Relaxed structures: Ga2Al

In Ga2Al, every Ga atom was replaced by Si or In. Each began in the structure of Ga2Al, and the atoms and the lattice relaxed within its symmetry.

Ga2Al (P4/mmm), relaxed in PBEsol (our DFT code):
{"group": "P4/mmm", "cell": {"a": 2.879, "c": 6.402}, "sites": [["Al", "1c", 0.5, 0.5, 0], ["Ga", "2g", 0, 0, 0.2993]]}

Ga2Al (P4/mmm), relaxed in AM05 (VASP):
{"group": "P4/mmm", "cell": {"a": 2.872, "c": 6.396}, "sites": [["Al", "1c", 0.5, 0.5, 0], ["Ga", "2g", 0, 0, 0.2992]]}

Ga2Al (P4/mmm), relaxed in SOGGA (VASP):
{"group": "P4/mmm", "cell": {"a": 2.86, "c": 6.376}, "sites": [["Al", "1c", 0.5, 0.5, 0], ["Ga", "2g", 0, 0, 0.2998]]}

Ga2Al (P4/mmm), relaxed in SCAN (VASP):
{"group": "P4/mmm", "cell": {"a": 2.892, "c": 6.34}, "sites": [["Al", "1c", 0.5, 0.5, 0], ["Ga", "2g", 0, 0, 0.2972]]}

Ga2Al (P4/mmm), relaxed in rev-vdW-DF2 (CP2K):
{"group": "P4/mmm", "cell": {"a": 2.942, "c": 6.506}, "sites": [["Al", "1c", 0.5, 0.5, 0], ["Ga", "2g", 0, 0, 0.2963]]}

Si2Al (P4/mmm), unstable to distortion according to a learned potential, relaxed in r2SCAN (our DFT code):
{"group": "P4/mmm", "cell": {"a": 2.621, "c": 6.674}, "sites": [["Al", "1c", 0.5, 0.5, 0], ["Si", "2g", 0, 0, 0.3108]]}

Si2Al (P4/mmm), unstable to distortion according to a learned potential, relaxed in PBEsol (our DFT code):
{"group": "P4/mmm", "cell": {"a": 2.62, "c": 6.708}, "sites": [["Al", "1c", 0.5, 0.5, 0], ["Si", "2g", 0, 0, 0.3141]]}

Si2Al (P4/mmm), unstable to distortion according to a learned potential, relaxed in AM05 (VASP):
{"group": "P4/mmm", "cell": {"a": 2.608, "c": 6.687}, "sites": [["Al", "1c", 0.5, 0.5, 0], ["Si", "2g", 0, 0, 0.3139]]}

Si2Al (P4/mmm), unstable to distortion according to a learned potential, relaxed in SOGGA (VASP):
{"group": "P4/mmm", "cell": {"a": 2.608, "c": 6.674}, "sites": [["Al", "1c", 0.5, 0.5, 0], ["Si", "2g", 0, 0, 0.3137]]}

Si2Al (P4/mmm), unstable to distortion according to a learned potential, relaxed in SCAN (VASP):
{"group": "P4/mmm", "cell": {"a": 2.606, "c": 6.758}, "sites": [["Al", "1c", 0.5, 0.5, 0], ["Si", "2g", 0, 0, 0.3178]]}

Si2Al (P4/mmm), unstable to distortion according to a learned potential, relaxed in rev-vdW-DF2 (CP2K):
{"group": "P4/mmm", "cell": {"a": 2.647, "c": 6.82}, "sites": [["Al", "1c", 0.5, 0.5, 0], ["Si", "2g", 0, 0, 0.3166]]}

In2Al (P4/mmm), unstable to distortion according to a learned potential, relaxed in r2SCAN (our DFT code):
{"group": "P4/mmm", "cell": {"a": 3.161, "c": 7.164}, "sites": [["Al", "1c", 0.5, 0.5, 0], ["In", "2g", 0, 0, 0.29]]}

In2Al (P4/mmm), unstable to distortion according to a learned potential, relaxed in PBEsol (our DFT code):
{"group": "P4/mmm", "cell": {"a": 3.142, "c": 7.138}, "sites": [["Al", "1c", 0.5, 0.5, 0], ["In", "2g", 0, 0, 0.2911]]}

In2Al (P4/mmm), unstable to distortion according to a learned potential, relaxed in AM05 (VASP):
{"group": "P4/mmm", "cell": {"a": 3.138, "c": 7.152}, "sites": [["Al", "1c", 0.5, 0.5, 0], ["In", "2g", 0, 0, 0.2907]]}

In2Al (P4/mmm), unstable to distortion according to a learned potential, relaxed in SOGGA (VASP):
{"group": "P4/mmm", "cell": {"a": 3.114, "c": 7.121}, "sites": [["Al", "1c", 0.5, 0.5, 0], ["In", "2g", 0, 0, 0.2924]]}

In2Al (P4/mmm), unstable to distortion according to a learned potential, relaxed in SCAN (VASP):
{"group": "P4/mmm", "cell": {"a": 3.175, "c": 7.019}, "sites": [["Al", "1c", 0.5, 0.5, 0], ["In", "2g", 0, 0, 0.287]]}

In2Al (P4/mmm), unstable to distortion according to a learned potential, relaxed in rev-vdW-DF2 (CP2K):
{"group": "P4/mmm", "cell": {"a": 3.214, "c": 7.265}, "sites": [["Al", "1c", 0.5, 0.5, 0], ["In", "2g", 0, 0, 0.2899]]}

Si2Al (P4/mmm), held on the lattice of Ga2Al, relaxed in r2SCAN (our DFT code):
{"group": "P4/mmm", "cell": {"a": 2.893, "c": 6.325}, "sites": [["Al", "1c", 0.5, 0.5, 0], ["Si", "2g", 0, 0, 0.299]]}

Si2Al (P4/mmm), held on the lattice of Ga2Al, relaxed in PBEsol (our DFT code):
{"group": "P4/mmm", "cell": {"a": 2.879, "c": 6.403}, "sites": [["Al", "1c", 0.5, 0.5, 0], ["Si", "2g", 0, 0, 0.304]]}

Si2Al (P4/mmm), held on the lattice of Ga2Al, relaxed in AM05 (VASP):
{"group": "P4/mmm", "cell": {"a": 2.873, "c": 6.394}, "sites": [["Al", "1c", 0.5, 0.5, 0], ["Si", "2g", 0, 0, 0.3037]]}

Si2Al (P4/mmm), held on the lattice of Ga2Al, relaxed in SOGGA (VASP):
{"group": "P4/mmm", "cell": {"a": 2.86, "c": 6.377}, "sites": [["Al", "1c", 0.5, 0.5, 0], ["Si", "2g", 0, 0, 0.304]]}

Si2Al (P4/mmm), held on the lattice of Ga2Al, relaxed in SCAN (VASP):
{"group": "P4/mmm", "cell": {"a": 2.893, "c": 6.338}, "sites": [["Al", "1c", 0.5, 0.5, 0], ["Si", "2g", 0, 0, 0.3043]]}

Si2Al (P4/mmm), held on the lattice of Ga2Al, relaxed in rev-vdW-DF2 (CP2K):
{"group": "P4/mmm", "cell": {"a": 2.943, "c": 6.507}, "sites": [["Al", "1c", 0.5, 0.5, 0], ["Si", "2g", 0, 0, 0.3044]]}
